Relaxed structures from a DFT study of a free-standing 0.5 nm thick (001) film of TiSi (Pnma); 8 atomic layers, both faces Si/Ti-terminated and cut 1.13 Å above the next Si/Ti layer

They can include metastable forms, forms that only their symmetry keeps from distorting, and reference structures, such as a clean host or a free molecule. Many lattices were held, and may come from another functional.

A film (4 Si and 4 Ti atoms), relaxed in PBEsol:
8
Lattice="3.633 0 0 0 6.5106 0 0 0 18.7" pbc="T T F"
Si 0.908 6.308 7.533
Ti 2.725 4.627 7.748
Si 0.908 2.979 8.492
Ti 2.725 1.117 8.711
Ti 0.908 5.393 9.989
Si 2.725 3.531 10.208
Ti 0.908 1.884 10.952
Si 2.725 0.203 11.167

A film (4 Si and 4 Ti atoms), relaxed in r2SCAN:
8
Lattice="3.633 0 0 0 6.5106 0 0 0 18.7" pbc="T T F"
Si 0.908 6.297 7.512
Ti 2.725 4.614 7.727
Si 0.908 2.984 8.494
Ti 2.725 1.114 8.7
Ti 0.908 5.396 10
Si 2.725 3.527 10.206
Ti 0.908 1.897 10.973
Si 2.725 0.214 11.188
